Relaxed point defects in MgCdTe2 (P-4m2)

Each is one defect in a periodic cell, named by the atoms that it adds and removes. Nearby atoms may have rearranged, and its site needn't be the most stable one. Unless it was free, the lattice is the bulk crystal's, which may come from another functional.

Cu in place of one Mg atom (Cd12CuMg11Te24, charge -1), relaxed in r2SCAN+rVV10:
48
Lattice="-4.5888 -9.1775 -6.4538 4.5888 -9.1775 6.4538 -9.1775 4.5888 6.4538" pbc="T T T"
Cd -2.372 -11.482 -3.289
Cd -6.807 -6.886 -3.3
Cd -2.373 -6.894 -3.282
Te -2.286 -13.759 -1.588
Te -6.887 -9.173 -1.591
Te -2.3 -9.189 -1.588
Te -6.9 -4.608 -1.585
Te -2.298 -4.603 -1.591
Mg 0.001 -13.82 0.027
Mg -4.596 -9.189 -0.011
Mg -0.014 -9.176 0.002
Mg -9.241 -4.59 -0.044
Mg -4.593 -4.579 -0.014
Mg -0.013 -4.528 0.028
Te 0.003 -16.199 1.45
Te 0 -2.149 1.453
Te -4.604 -11.479 1.585
Te 0.019 -11.483 1.576
Te -9.189 -6.877 1.566
Te -4.588 -6.884 1.567
Te 0.019 -6.869 1.577
Te -9.187 -2.304 1.567
Te -4.58 -2.29 1.575
Cd -2.288 -11.481 3.221
Cd -6.896 -6.889 3.222
Cd -2.282 -6.886 3.224
Cd -6.887 -2.281 3.217
Cd -2.213 -2.283 3.167
Cd -6.895 -11.545 3.278
Cd 2.303 -11.405 3.283
Cd 2.303 -6.955 3.284
Te -6.881 -9.183 4.879
Te -2.269 -9.183 4.888
Te -6.885 -4.586 4.882
Te -2.284 -4.573 4.865
Te -6.897 0.009 4.879
Te -7.028 -13.765 4.983
Te 2.439 -9.179 4.986
Mg 0.074 -9.172 6.432
Mg -4.591 0 6.445
Mg -4.582 -9.177 6.458
Mg -4.579 -4.586 6.457
Mg 0.015 -4.601 6.451
Te -4.584 -6.88 8.034
Te -0.008 -6.886 8.04
Te -4.59 -2.291 8.031
Cd -2.296 -6.808 9.731
Cu -4.586 -4.585 12.897

Cu in place of one Mg atom (Cd12CuMg11Te24, charge +1, atomic moments summing to 1.4 μB), relaxed in r2SCAN+rVV10:
48
Lattice="-4.5888 -9.1775 -6.4538 4.5888 -9.1775 6.4538 -9.1775 4.5888 6.4538" pbc="T T T"
Cd -6.851 -6.927 -3.295
Te -2.309 -13.742 -1.589
Te -6.884 -9.191 -1.589
Te -2.316 -9.19 -1.566
Te -6.884 -4.628 -1.618
Te -2.316 -4.613 -1.617
Mg -0.009 -13.784 -0.006
Mg -4.601 -13.747 -0.003
Mg -4.611 -9.2 0.023
Mg -9.168 -4.613 -0.008
Mg -4.603 -4.609 -0.016
Te 0.005 -16.225 1.44
Te 0.011 -2.147 1.427
Te -4.592 -2.295 1.541
Te -4.62 -11.492 1.631
Te 0.015 -11.479 1.599
Te -9.167 -6.898 1.583
Te -4.59 -6.893 1.575
Te 0.026 -6.868 1.582
Te -9.164 -2.3 1.557
Cd -2.268 -2.259 3.145
Cd -2.29 -11.472 3.231
Cd -11.504 -6.854 3.166
Cd -6.875 -6.885 3.232
Cd -2.285 -6.881 3.206
Cd -11.489 -2.344 3.164
Cd -6.875 -2.301 3.214
Cd -6.91 -11.496 3.296
Cd 2.313 -11.432 3.262
Cd 2.308 -6.905 3.264
Te -2.269 -4.553 4.819
Te -6.872 -9.176 4.913
Te -2.279 -9.166 4.876
Te -6.878 -4.586 4.884
Te -6.882 -0.002 4.881
Te -7.003 -13.769 5.046
Te 2.409 -9.165 5.013
Mg -9.179 -4.589 6.448
Mg -4.56 -4.567 6.422
Mg -9.196 0.018 6.425
Mg -4.564 -9.16 6.468
Mg 0.005 -9.154 6.454
Mg -4.589 -0.011 6.461
Te -4.579 -6.844 8.042
Te -0.031 -6.854 8.053
Te -4.578 -2.31 8.056
Cd -2.321 -6.852 9.731
Cu -4.602 -4.594 12.857

Cu in place of one Mg atom (Cd12CuMg11Te24, charge +3, atomic moments summing to 1.3 μB), relaxed in r2SCAN+rVV10:
48
Lattice="-4.5888 -9.1775 -6.4538 4.5888 -9.1775 6.4538 -9.1775 4.5888 6.4538" pbc="T T T"
Cd -7.074 -6.963 -3.23
Te -2.48 -13.575 -1.675
Te -6.85 -9.229 -1.618
Te -6.832 -4.66 -1.635
Te -2.307 -9.256 -1.534
Te -2.264 -4.579 -1.5
Mg -4.691 -13.663 0.019
Mg -4.618 -9.152 0.032
Mg -9.077 -4.661 0.001
Mg -4.622 -4.633 0.013
Te -0.61 -16.313 0.945
Te 0.012 -2.239 1.437
Te -9.118 -2.296 1.498
Te -4.548 -2.301 1.526
Te -0.09 -11.589 1.555
Te -4.623 -11.424 1.646
Te 0.03 -6.954 1.615
Te -9.096 -6.938 1.563
Te -4.554 -6.885 1.609
Cd -11.449 -6.768 3.031
Cd -2.252 -2.315 3.142
Cd -6.832 -6.919 3.245
Cd -2.266 -6.879 3.243
Cd -6.821 -2.332 3.167
Cd -6.887 -11.492 3.305
Cd -2.342 -11.491 3.273
Cd -10.886 -2.347 3.596
Te -2.329 -4.56 4.843
Te -6.853 -9.191 4.942
Te -2.182 -9.182 4.877
Te -6.914 -4.594 4.862
Te -6.848 -0.077 4.901
Te -6.894 -13.759 5.054
Te 2.514 -8.607 5.459
Mg -9.307 -9.112 6.187
Mg -4.485 -9.132 6.421
Mg -4.625 -4.534 6.409
Mg -4.535 -0.057 6.447
Cu -8.968 4.385 6.427
Mg -9.157 -4.663 6.477
Mg -9.097 -0.065 6.502
Mg -0.079 -9.062 6.668
Te -4.516 -6.836 8.005
Te -0.209 -6.728 8.127
Te -4.554 -2.316 8.086
Cd -6.864 -7.437 9.259
Cd -6.848 -2.117 9.656
Cd -2.405 -6.886 9.878

Cu in place of one Mg atom (Cd12CuMg11Te24, atomic moments summing to 0.7 μB), relaxed in r2SCAN+rVV10:
48
Lattice="-4.5888 -9.1775 -6.4538 4.5888 -9.1775 6.4538 -9.1775 4.5888 6.4538" pbc="T T T"
Cd -2.334 -11.45 -3.269
Cd -6.846 -6.909 -3.274
Cd -2.328 -6.91 -3.27
Te -2.295 -13.756 -1.598
Te -6.896 -9.175 -1.568
Te -2.297 -9.178 -1.56
Te -6.896 -4.61 -1.598
Te -2.311 -4.589 -1.601
Mg -4.58 -13.765 -0.006
Mg -4.602 -9.184 0.006
Mg 0.003 -9.169 0.008
Mg -9.22 -4.593 -0.035
Mg -4.603 -4.586 -0.008
Mg -0.017 -4.505 -0.002
Te -0.002 -16.24 1.488
Te -0.004 -2.104 1.494
Te -4.598 -11.479 1.588
Te 0.02 -11.5 1.572
Te -9.181 -6.873 1.574
Te -4.59 -6.882 1.574
Te 0.016 -6.841 1.57
Te -9.176 -2.296 1.561
Te -4.589 -2.288 1.57
Cd -2.285 -11.475 3.219
Cd -6.889 -6.881 3.225
Cd -2.284 -6.88 3.217
Cd -6.885 -2.279 3.221
Cd -2.254 -2.266 3.185
Cd -6.891 -11.522 3.253
Cd 2.31 -11.408 3.254
Cd 2.305 -6.932 3.254
Te -6.873 -9.187 4.882
Te -2.265 -9.175 4.879
Te -6.881 -4.578 4.882
Te -2.274 -4.565 4.85
Te -6.895 0.027 4.881
Te -7.019 -13.751 4.986
Te 2.421 -9.165 4.983
Mg -9.176 -9.245 6.445
Mg 0.05 -9.165 6.445
Mg -4.569 -4.574 6.436
Mg -4.569 -9.168 6.453
Mg -4.599 0.004 6.461
Te -4.581 -6.863 8.029
Te -0.013 -6.871 8.04
Te -4.587 -2.296 8.033
Cd -2.303 -6.816 9.712
Cu -4.588 -4.59 12.868

Cu in place of one Mg atom (Cd12CuMg11Te24, charge +2, atomic moments summing to 2 μB), relaxed in r2SCAN+rVV10:
48
Lattice="-4.5888 -9.1775 -6.4538 4.5888 -9.1775 6.4538 -9.1775 4.5888 6.4538" pbc="T T T"
Cu -4.585 -9.181 -6.44
Cd -6.869 -6.913 -3.27
Te -2.316 -13.732 -1.576
Te -6.856 -9.193 -1.598
Te -2.316 -9.195 -1.573
Te -6.915 -4.619 -1.603
Te -2.33 -4.618 -1.621
Mg -0.011 -13.761 -0.005
Mg -4.597 -9.203 0.03
Mg -0.004 -9.177 -0.001
Mg -9.201 -4.615 0.003
Mg -4.617 -4.611 -0.023
Te -0.033 -16.204 1.439
Te 0.02 -2.174 1.421
Te -4.584 -2.298 1.541
Te -4.619 -11.49 1.639
Te 0.025 -11.467 1.616
Te -9.17 -6.907 1.577
Te -4.592 -6.888 1.581
Te 0.023 -6.867 1.594
Te -9.182 -2.299 1.558
Cd -2.269 -2.267 3.146
Cd -2.283 -11.474 3.231
Cd -11.493 -6.861 3.17
Cd -6.866 -6.887 3.238
Cd -2.284 -6.884 3.215
Cd -11.492 -2.351 3.168
Cd -6.874 -2.309 3.204
Cd -6.914 -11.48 3.286
Te -2.277 -4.548 4.822
Te -6.871 -9.174 4.917
Te -2.254 -9.166 4.878
Te -6.893 -4.58 4.877
Te -6.875 -0.008 4.871
Te -7.058 -13.778 5.007
Te 2.463 -9.149 5
Mg -4.571 -4.565 6.415
Mg -9.199 -0.012 6.404
Mg -4.573 -0.02 6.437
Mg -4.551 -9.162 6.463
Mg 0.032 -9.154 6.477
Mg -0.022 -4.57 6.454
Te -4.576 -6.844 8.026
Te -4.579 -2.3 8.048
Te -0.028 -6.851 8.054
Cd -6.838 -6.855 9.711
Cd -2.324 -6.872 9.715
Cd -6.861 -2.29 9.707

As in place of one Te atom (AsCd12Mg12Te23, charge +1), relaxed in r2SCAN+rVV10:
48
Lattice="-4.5888 -9.1775 -6.4538 4.5888 -9.1775 6.4538 -9.1775 4.5888 6.4538" pbc="T T T"
Cd -2.245 -11.53 -3.137
Cd -7.375 -6.845 -2.814
Cd -2.79 -6.886 -2.738
Te -2.128 -13.799 -1.456
Te -6.88 -9.233 -1.527
Te -6.925 -4.469 -1.483
Te -2.274 -9.267 -1.426
Te -2.283 -4.49 -1.433
Mg -4.512 -13.722 -0.053
Mg -9.396 -4.536 -0.139
Mg -9.208 -9.154 0.047
Mg -4.587 -9.202 0.079
Mg 0.02 -9.177 0.13
Mg -4.598 -4.568 0.06
Mg 0.007 -4.597 0.129
Mg -13.506 -4.529 0.064
Te -10.095 -2.261 1.315
Te -9.267 -6.784 1.485
Te -4.594 -11.503 1.586
Te 0.075 -11.515 1.63
Te -4.523 -6.864 1.559
Te -4.62 -2.261 1.6
Te 0.074 -2.26 1.633
Te 0.05 -6.888 1.684
Cd -6.918 -6.773 2.999
Cd -6.944 -11.489 3.146
Cd -2.273 -11.43 3.168
Cd -2.259 -2.329 3.185
Cd -2.276 -6.9 3.288
Cd 2.361 -6.895 3.331
Cd -6.48 -2.278 3.644
Te -6.932 -13.899 4.595
Te -6.941 -9.073 4.583
Te -2.299 -9.214 4.924
Te -6.928 -4.667 4.898
Te -2.272 -4.579 4.898
Te -6.927 0.108 4.903
Te 2.456 -9.175 4.997
Mg -4.764 -9.195 6.24
Mg 0.069 -9.207 6.392
Mg -4.588 -4.644 6.446
Mg -8.914 -9.243 6.517
As -8.224 -11.471 7.719
Te -4.663 -6.987 7.92
Te 0.086 -6.894 7.927
Te -4.655 -2.322 7.961
Cd -2.312 -6.992 9.413
Cd -6.818 -6.833 9.739

As in place of one Te atom (AsCd12Mg12Te23, charge +3), relaxed in r2SCAN+rVV10:
48
Lattice="-4.5888 -9.1775 -6.4538 4.5888 -9.1775 6.4538 -9.1775 4.5888 6.4538" pbc="T T T"
Cd -2.248 -11.505 -3.134
Cd -7.398 -6.852 -2.853
Cd -2.769 -6.802 -2.754
Te -2.129 -13.811 -1.459
Te -6.912 -9.224 -1.528
Te -6.895 -4.5 -1.492
Te -2.331 -9.232 -1.437
Te -2.299 -4.472 -1.37
Mg -9.342 -4.581 -0.153
Mg -4.527 -13.707 -0.071
Mg -13.475 -4.558 -0.025
Mg -4.641 -9.17 0.073
Mg -0.023 -9.147 0.113
Mg -4.625 -4.593 0.108
Mg 0.027 -4.568 0.14
Te -9.99 -2.297 1.338
Te -9.268 -6.81 1.512
Te -4.572 -11.49 1.576
Te -4.556 -6.891 1.635
Te -4.622 -2.269 1.612
Te 0.063 -11.483 1.676
Te 0.053 -6.871 1.697
Te 0.075 -2.219 1.652
Cd -6.956 -6.79 3.05
Cd -6.932 -11.5 3.09
Cd -2.292 -11.444 3.192
Cd -2.265 -2.307 3.191
Cd -2.26 -6.901 3.293
Cd -6.512 -2.304 3.606
Te -6.867 -13.911 4.566
Te -6.956 -9.136 4.641
Te -2.289 -9.219 4.927
Te -6.96 -4.674 4.921
Te -2.279 -4.574 4.891
Te -6.953 0.088 4.88
Te 2.459 -9.175 5.01
Mg -4.724 -9.191 6.253
Mg 0.064 -9.225 6.397
Mg -4.593 -4.644 6.428
Mg -8.97 -9.153 6.527
Mg -4.652 0.02 6.479
As -8.073 -11.479 7.656
Te -4.672 -6.981 7.929
Te 0.078 -6.891 7.899
Te -4.654 -2.326 7.958
Cd -2.309 -7.025 9.385
Cd -6.812 -6.841 9.745
Cd -6.804 -2.321 9.763

As in place of one Te atom (AsCd12Mg12Te23, charge +2, atomic moments summing to 0.5 μB), relaxed in r2SCAN+rVV10:
48
Lattice="-4.5888 -9.1775 -6.4538 4.5888 -9.1775 6.4538 -9.1775 4.5888 6.4538" pbc="T T T"
Cd -6.986 -6.778 -3.411
Te -6.88 -9.041 -1.668
Te -6.88 -4.593 -1.638
Te -2.295 -4.563 -1.496
Te -2.249 -9.243 -1.443
Te -2.111 -14.479 -0.94
Mg -9.14 -4.638 -0.052
Mg -4.674 -9.141 -0.012
Mg -4.647 -4.618 0.009
Mg 0.009 -4.5 0.106
As -0.844 -15.871 0.888
Te -4.562 -11.465 1.497
Te -9.162 -2.312 1.511
Te -0.019 -11.429 1.618
Te -9.063 -6.909 1.558
Te -4.541 -6.886 1.576
Te 0.045 -6.811 1.649
Te -4.58 -2.333 1.582
Te -0.063 -2.098 1.553
Cd -11.417 -6.336 2.821
Cd -6.829 -11.51 3.153
Cd -2.35 -11.456 3.226
Cd -6.862 -2.277 3.204
Cd -2.274 -6.866 3.255
Cd -6.784 -6.807 3.256
Cd -2.329 -2.23 3.283
Cd -10.878 -2.303 3.651
Te -6.738 -9.19 4.78
Te -6.877 -13.724 4.894
Te 2.193 -9.344 4.858
Te -2.285 -9.177 4.853
Te -2.22 -4.553 4.865
Te -6.845 -4.544 4.895
Te -6.944 -0.04 4.935
Mg -4.526 -9.139 6.448
Mg -4.523 -4.547 6.435
Mg -4.582 0.005 6.376
Mg -0.063 -9.22 6.487
Mg -8.798 -9 6.493
Mg -9.058 -4.532 6.542
Mg -0.102 -4.699 6.635
Te -4.615 -6.854 7.993
Te -4.548 -2.254 8.005
Te -0.26 -6.995 8.122
Cd -6.864 -6.982 9.623
Cd -6.797 -2.507 9.644
Cd -2.482 -6.906 9.824
Mg -4.648 -4.452 12.738

As in place of one Te atom (AsCd24Mg24Te47, charge -1), relaxed in r2SCAN+rVV10:
96
Lattice="9.1775 0 -12.9075 4.5888 13.7663 -6.4538 9.1775 4.5888 12.9075" pbc="T T T"
Cd 11.498 11.512 -16.121
Te 11.471 9.191 -14.487
Te 11.47 13.824 -14.513
Te 16.057 13.812 -14.509
Mg 9.184 9.165 -12.898
Mg 13.764 9.178 -12.909
Mg 13.761 13.77 -12.946
Mg 9.18 0.156 -12.781
Mg 9.183 4.434 -12.778
As 9.178 2.294 -11.425
Te 9.177 6.863 -11.347
Te 13.755 6.879 -11.333
Te 9.173 11.476 -11.337
Te 13.763 11.48 -11.337
Te 18.361 16.059 -11.327
Cd 7.144 2.301 -9.863
Cd 11.207 2.288 -9.854
Cd 6.908 6.85 -9.667
Cd 11.449 6.845 -9.67
Cd 6.885 11.486 -9.662
Cd 11.469 11.469 -9.681
Cd 16.057 11.474 -9.687
Te 6.886 4.542 -8.056
Te 11.471 4.536 -8.057
Te 6.883 9.171 -8.034
Te 11.472 9.168 -8.033
Te 16.062 9.179 -8.027
Te 6.858 13.76 -8.005
Te 11.464 13.764 -8.022
Te 16.063 13.768 -8.025
Mg 4.616 0.009 -6.468
Mg 4.615 4.58 -6.467
Mg 9.178 4.586 -6.491
Mg 13.74 4.581 -6.471
Mg 9.176 9.17 -6.454
Mg 13.761 13.766 -6.45
Mg 4.596 9.191 -6.444
Mg 13.762 9.168 -6.449
Mg 9.157 13.789 -6.443
Mg 18.361 13.772 -6.446
Te 4.576 2.294 -4.871
Te 9.173 2.296 -4.883
Te 4.585 6.88 -4.882
Te 9.18 6.871 -4.879
Te 13.778 6.871 -4.874
Te 4.589 11.494 -4.895
Te 9.169 11.47 -4.88
Te 13.774 11.469 -4.873
Te 18.359 11.475 -4.874
Te 13.759 16.061 -4.869
Te 18.364 16.068 -4.873
Cd 2.296 2.294 -3.184
Cd 6.878 2.294 -3.225
Cd 11.467 2.301 -3.23
Cd 2.299 6.871 -3.204
Cd 6.883 6.879 -3.227
Cd 11.476 6.88 -3.227
Cd 16.063 6.88 -3.186
Cd 16.069 11.448 -3.204
Cd 6.862 11.502 -3.218
Cd 11.466 11.468 -3.227
Cd 16.065 16.066 -3.225
Te 2.269 4.595 -1.552
Te 6.873 4.589 -1.564
Te 11.478 4.589 -1.565
Te 6.884 9.181 -1.579
Te 11.482 9.177 -1.568
Te 11.475 13.766 -1.572
Te 16.064 13.766 -1.575
Te 16.087 4.587 -1.546
Te 16.09 9.176 -1.546
Mg 4.566 4.559 0.013
Mg 9.176 4.588 0.002
Mg 13.787 4.616 0.013
Mg 13.788 9.148 0.011
Mg 9.179 9.175 -0.001
Mg 9.154 13.775 -0.021
Mg 13.769 13.76 0.005
Te 4.54 2.29 1.611
Te 9.182 6.882 1.585
Te 13.809 6.883 1.61
Te 9.182 11.478 1.571
Te 13.779 11.462 1.576
Te 13.765 16.056 1.58
Cd 6.844 2.293 3.213
Cd 6.874 6.878 3.224
Cd 11.506 6.883 3.217
Cd 11.481 11.467 3.226
Cd 11.474 16.081 3.247
Te 6.882 4.586 4.885
Te 11.472 4.594 4.889
Te 11.472 9.174 4.886
Te 11.476 13.763 4.879
Mg 9.177 4.591 6.464
Mg 9.18 9.173 6.465
Te 9.18 6.882 8.047

P in place of one Te atom (Cd12Mg12PTe23, charge +1), relaxed in r2SCAN+rVV10:
48
Lattice="-4.5888 -9.1775 -6.4538 4.5888 -9.1775 6.4538 -9.1775 4.5888 6.4538" pbc="T T T"
Cd -6.864 -6.803 -3.561
Te -6.879 -9.025 -1.689
Te -6.875 -4.641 -1.677
Te -2.265 -9.254 -1.46
Te -2.299 -4.564 -1.531
Te -2.041 -14.475 -0.919
Mg -0.188 -18.052 -0.079
Mg -9.145 -4.637 -0.099
Mg -4.693 -9.174 -0.003
Mg -4.656 -4.62 -0.012
Mg 0.003 -4.478 0.082
P -0.715 -15.773 0.883
Te -4.587 -11.5 1.512
Te -9.067 -6.902 1.544
Te -9.149 -2.325 1.508
Te -0.077 -2.077 1.52
Te -0.039 -11.392 1.589
Te -4.556 -6.892 1.564
Te 0.033 -6.788 1.632
Te -4.56 -2.338 1.573
Cd -11.436 -6.355 2.801
Cd -6.858 -11.515 3.186
Cd -2.348 -11.474 3.233
Cd -2.285 -6.865 3.246
Cd -6.841 -2.279 3.195
Cd 2.325 -7.064 3.272
Cd -6.798 -6.833 3.273
Cd -2.304 -2.237 3.294
Cd -10.908 -2.315 3.621
Te 2.185 -9.381 4.833
Te -6.755 -9.186 4.813
Te -2.283 -9.18 4.85
Te -2.21 -4.561 4.882
Te -6.839 -4.543 4.892
Te -6.936 -0.036 4.927
Te -6.958 -13.708 4.961
Mg -4.525 -9.144 6.439
Mg -4.569 -0.012 6.376
Mg -0.046 -9.207 6.477
Mg -9.067 -4.512 6.529
Mg -4.521 -4.543 6.454
Mg -0.033 -4.749 6.612
Mg -8.747 -9.091 6.663
Te -4.596 -6.864 7.997
Te -4.589 -2.253 8.033
Te -0.242 -7.006 8.147
Cd -6.888 -6.973 9.573
Cd -2.466 -6.865 9.846

P in place of one Te atom (Cd12Mg12PTe23, charge +3), relaxed in r2SCAN+rVV10:
48
Lattice="-4.5888 -9.1775 -6.4538 4.5888 -9.1775 6.4538 -9.1775 4.5888 6.4538" pbc="T T T"
P -4.377 -7.807 -4.067
Cd -6.634 -7.011 -3.148
Te -3.162 -9.033 -2.293
Te -2.33 -13.658 -1.56
Te -6.871 -4.647 -1.625
Te -2.379 -4.53 -1.648
Te -7.129 -9.306 -1.512
Mg -9.15 -4.641 -0.053
Mg -4.858 -9.116 0.032
Mg -4.636 -4.587 -0.013
Mg -4.588 -13.758 0.077
Mg -13.588 -4.601 0.179
Te -0.217 -2.452 1.468
Te -9.09 -2.287 1.452
Te -4.622 -2.308 1.549
Te -4.558 -11.406 1.555
Te -9.194 -6.87 1.604
Te -4.573 -6.861 1.571
Te 0.066 -11.45 1.734
Te 0.005 -6.785 1.661
Cd -11.363 -1.88 2.889
Cd -11.614 -7.003 2.969
Cd -6.878 -11.509 3.167
Cd -6.859 -6.941 3.205
Cd -6.866 -2.241 3.222
Cd -2.345 -11.46 3.27
Cd -2.319 -6.928 3.25
Cd 2.342 -6.84 3.31
Cd -2.39 -2.383 3.26
Te -6.903 -4.593 4.807
Te -6.935 0.046 4.821
Te -6.857 -13.737 4.893
Te -6.78 -9.226 4.875
Te -2.177 -9.178 4.924
Te -2.275 -4.648 4.924
Te 2.465 -9.072 5.034
Mg -9.112 -8.58 6.076
Mg -9.236 -0.09 6.304
Mg -4.605 -4.565 6.402
Mg -4.479 -9.09 6.453
Mg 0.118 -9.133 6.511
Mg -4.771 -0.002 6.535
Mg -8.673 -4.528 6.856
Te -4.496 -6.817 8.042
Te 0.216 -6.859 8.106
Te -4.62 -2.319 8.052
Cd -2.151 -6.818 9.643
Cd -6.691 -6.73 9.776

P in place of one Te atom (Cd12Mg12PTe23, charge +2, atomic moments summing to 0.6 μB), relaxed in r2SCAN+rVV10:
48
Lattice="-4.5888 -9.1775 -6.4538 4.5888 -9.1775 6.4538 -9.1775 4.5888 6.4538" pbc="T T T"
P -4.376 -7.789 -4.086
Cd -6.651 -7.02 -3.145
Te -3.163 -9.023 -2.301
Te -2.32 -13.646 -1.562
Te -6.864 -4.65 -1.629
Te -2.367 -4.531 -1.638
Te -7.136 -9.294 -1.518
Mg -9.148 -4.634 -0.062
Mg -4.872 -9.125 0.02
Mg -4.636 -4.576 -0.009
Mg -4.585 -13.758 0.076
Mg -13.606 -4.62 0.186
Te -4.554 -11.409 1.549
Te -0.205 -2.47 1.457
Te -9.084 -2.286 1.452
Te -9.194 -6.861 1.601
Te -4.576 -6.863 1.558
Te -4.608 -2.302 1.553
Te 0.066 -11.46 1.738
Te 0.003 -6.804 1.66
Cd -11.378 -1.858 2.867
Cd -11.623 -6.998 2.965
Cd -6.877 -11.512 3.169
Cd -6.859 -6.935 3.203
Cd -6.859 -2.24 3.222
Cd -2.349 -11.465 3.29
Cd -2.328 -6.92 3.263
Cd 2.339 -6.839 3.316
Cd -2.375 -2.381 3.268
Te -6.875 -4.592 4.815
Te -6.928 0.044 4.824
Te -6.867 -13.739 4.893
Te -6.781 -9.225 4.872
Te -2.19 -9.177 4.913
Te -2.262 -4.642 4.922
Te 2.439 -9.061 5.035
Mg -9.107 -8.577 6.076
Mg -9.224 -0.108 6.311
Mg -4.578 -4.57 6.422
Mg -4.479 -9.095 6.455
Mg 0.089 -9.135 6.516
Mg -4.766 -0.006 6.541
Mg -8.653 -4.54 6.861
Te -4.505 -6.829 8.04
Te 0.205 -6.857 8.092
Te -4.624 -2.314 8.053
Cd -2.16 -6.822 9.646
Cd -6.69 -6.725 9.792

P in place of one Te atom (Cd24Mg24PTe47, charge -1), relaxed in r2SCAN+rVV10:
96
Lattice="9.1775 0 -12.9075 4.5888 13.7663 -6.4538 9.1775 4.5888 12.9075" pbc="T T T"
Cd 11.499 11.508 -16.13
Te 11.47 9.188 -14.493
Te 11.477 13.831 -14.534
Te 16.045 13.825 -14.538
Mg 13.761 13.77 -12.955
Mg 9.183 9.155 -12.9
Mg 13.766 9.177 -12.917
Mg 9.173 0.21 -12.753
Mg 9.183 4.368 -12.748
P 9.168 2.287 -11.42
Te 9.178 6.837 -11.363
Te 13.759 6.879 -11.339
Te 9.169 11.477 -11.343
Te 13.762 11.48 -11.345
Te 18.359 16.062 -11.333
Cd 7.19 2.293 -9.904
Cd 11.156 2.282 -9.916
Cd 6.914 6.846 -9.677
Cd 11.448 6.84 -9.679
Cd 6.879 11.495 -9.66
Cd 11.467 11.465 -9.687
Cd 16.057 11.473 -9.693
Te 6.896 4.525 -8.081
Te 11.462 4.516 -8.086
Te 6.885 9.169 -8.041
Te 11.475 9.163 -8.04
Te 16.065 9.179 -8.033
Te 6.843 13.767 -7.998
Te 11.465 13.759 -8.027
Te 16.062 13.766 -8.029
Mg 4.621 0.011 -6.48
Mg 4.625 4.575 -6.483
Mg 9.18 4.58 -6.504
Mg 13.727 4.576 -6.489
Mg 9.177 9.165 -6.46
Mg 13.764 9.164 -6.452
Mg 9.154 13.783 -6.452
Mg 13.761 13.76 -6.452
Mg 4.596 9.195 -6.45
Mg 18.361 13.77 -6.449
Te 4.577 2.294 -4.876
Te 9.173 2.294 -4.887
Te 4.584 6.875 -4.89
Te 9.184 6.863 -4.887
Te 13.774 6.863 -4.884
Te 4.588 11.511 -4.91
Te 9.169 11.466 -4.884
Te 13.779 11.463 -4.871
Te 18.36 11.471 -4.876
Te 13.749 16.059 -4.874
Te 18.359 16.069 -4.877
Cd 2.297 2.294 -3.187
Cd 6.878 2.292 -3.229
Cd 11.468 2.3 -3.233
Cd 2.298 6.861 -3.203
Cd 6.885 6.878 -3.236
Cd 11.478 6.878 -3.231
Cd 16.059 6.88 -3.191
Cd 16.074 11.441 -3.199
Cd 6.856 11.5 -3.227
Cd 11.467 11.465 -3.23
Cd 16.059 16.064 -3.229
Te 6.876 4.589 -1.57
Te 11.481 4.587 -1.568
Te 6.888 9.179 -1.586
Te 11.487 9.174 -1.572
Te 11.467 13.766 -1.579
Te 16.061 13.765 -1.577
Te 2.259 4.586 -1.543
Te 16.093 4.593 -1.544
Te 16.101 9.167 -1.541
Mg 4.567 4.557 0.006
Mg 9.178 4.587 -0.003
Mg 13.789 4.618 0.01
Mg 13.794 9.146 0.007
Mg 9.182 9.176 -0.007
Mg 9.14 13.783 -0.038
Mg 13.762 13.763 0
Te 4.524 2.286 1.602
Te 9.191 6.882 1.581
Te 13.825 6.883 1.61
Te 9.177 11.485 1.559
Te 13.779 11.463 1.57
Te 13.762 16.059 1.576
Cd 6.829 2.292 3.205
Cd 6.879 6.877 3.218
Cd 11.516 6.882 3.213
Cd 11.478 11.47 3.216
Cd 11.472 16.087 3.245
Te 6.877 4.584 4.876
Te 11.47 4.593 4.884
Te 11.474 9.178 4.878
Te 11.474 13.764 4.873
Mg 9.172 4.592 6.457
Mg 9.184 9.171 6.46
Te 9.179 6.881 8.043
